Relaxed crystal structures

BiSnTe2 (R-3m), relaxed in r2SCAN+rVV10:
{"group": "R-3m", "cell": {"a": 4.688, "c": 20.183}, "sites": [["Sn", "3a", 0, 0, 0], ["Bi", "3b", 0, 0, 0.5], ["Te", "6c", 0, 0, 0.2511]]}

AgTe2 (P-3m1), relaxed in r2SCAN+rVV10:
{"group": "P-3m1", "cell": {"a": 4.194, "c": 5.164}, "sites": [["Ag", "1a", 0, 0, 0], ["Te", "2d", "1/3", "2/3", 0.2908]]}

LiTe2 (P-3m1), relaxed in r2SCAN+rVV10:
{"group": "P-3m1", "cell": {"a": 4.359, "c": 4.657}, "sites": [["Li", "1a", 0, 0, 0], ["Te", "2d", "1/3", "2/3", 0.2653]]}

PbInTe2 (R-3m), relaxed in PBE:
{"group": "R-3m", "cell": {"a": 4.512, "c": 22.582}, "sites": [["In", "3a", 0, 0, 0], ["Pb", "3b", 0, 0, 0.5], ["Te", "6c", 0, 0, 0.2537]]}

Pb3InTe4 (Pm-3m), relaxed in r2SCAN+rVV10:
{"group": "Pm-3m", "cell": {"a": 6.433}, "sites": [["In", "1a", 0, 0, 0], ["Pb", "3c", 0, 0.5, 0.5], ["Te", "3d", 0.5, 0, 0], ["Te", "1b", 0.5, 0.5, 0.5]]}

InSn3Te4 (Pm-3m), relaxed in PBE:
{"group": "Pm-3m", "cell": {"a": 6.383}, "sites": [["In", "1a", 0, 0, 0], ["Sn", "3c", 0, 0.5, 0.5], ["Te", "3d", 0.5, 0, 0], ["Te", "1b", 0.5, 0.5, 0.5]]}

NaSnTe2 (R-3m), relaxed in PBE:
{"group": "R-3m", "cell": {"a": 4.35, "c": 23.216}, "sites": [["Sn", "3a", 0, 0, 0], ["Na", "3b", 0, 0, 0.5], ["Te", "6c", 0, 0, 0.2562]]}

Pb2InTe3 (P-3m1), relaxed in r2SCAN+rVV10:
{"group": "P-3m1", "cell": {"a": 4.481, "c": 11.211}, "sites": [["In", "1a", 0, 0, 0], ["Te", "2d", "1/3", "2/3", 0.156], ["Pb", "2d", "2/3", "1/3", 0.3286], ["Te", "1b", 0, 0, 0.5]]}

Pb2InSnTe4 (R-3m), relaxed in PBE:
{"group": "R-3m", "cell": {"a": 4.551, "c": 44.958}, "sites": [["In", "3a", 0, 0, 0], ["Sn", "3b", 0, 0, 0.5], ["Pb", "6c", 0, 0, 0.2507], ["Te", "6c", 0, 0, 0.1264], ["Te", "6c", 0, 0, 0.3734]]}

TlSnTe2 (R-3m), relaxed in r2SCAN+rVV10:
{"group": "R-3m", "cell": {"a": 4.357, "c": 23.475}, "sites": [["Sn", "3a", 0, 0, 0], ["Tl", "3b", 0, 0, 0.5], ["Te", "6c", 0, 0, 0.258]]}

PbInSnTe3 (P3m1), relaxed in r2SCAN+rVV10:
{"group": "P3m1", "cell": {"a": 4.45, "c": 11.081}, "sites": [["In", "1a", 0, 0, 0], ["Te", "1b", "1/3", "2/3", 0.1593], ["Pb", "1c", "2/3", "1/3", 0.3346], ["Te", "1a", 0, 0, 0.5116], ["Sn", "1b", "1/3", "2/3", 0.6757], ["Te", "1c", "2/3", "1/3", 0.8394]]}

Pb3InTe4 (R-3m), relaxed in r2SCAN+rVV10:
{"group": "R-3m", "cell": {"a": 4.495, "c": 45.163}, "sites": [["In", "3a", 0, 0, 0], ["Pb", "3b", 0, 0, 0.5], ["Pb", "6c", 0, 0, 0.2518], ["Te", "6c", 0, 0, 0.1242], ["Te", "6c", 0, 0, 0.3723]]}

TlSn2Te3 (P-3m1), relaxed in r2SCAN+rVV10:
{"group": "P-3m1", "cell": {"a": 4.407, "c": 11.463}, "sites": [["Tl", "1a", 0, 0, 0], ["Te", "2d", "1/3", "2/3", 0.1889], ["Sn", "2d", "2/3", "1/3", 0.3376], ["Te", "1b", 0, 0, 0.5]]}

TlPbSnTe3 (P3m1), relaxed in r2SCAN+rVV10:
{"group": "P3m1", "cell": {"a": 4.468, "c": 11.43}, "sites": [["Tl", "1a", 0, 0, 0], ["Te", "1b", "1/3", "2/3", 0.1774], ["Pb", "1c", "2/3", "1/3", 0.3337], ["Te", "1a", 0, 0, 0.5128], ["Sn", "1b", "1/3", "2/3", 0.6689], ["Te", "1c", "2/3", "1/3", 0.8165]]}
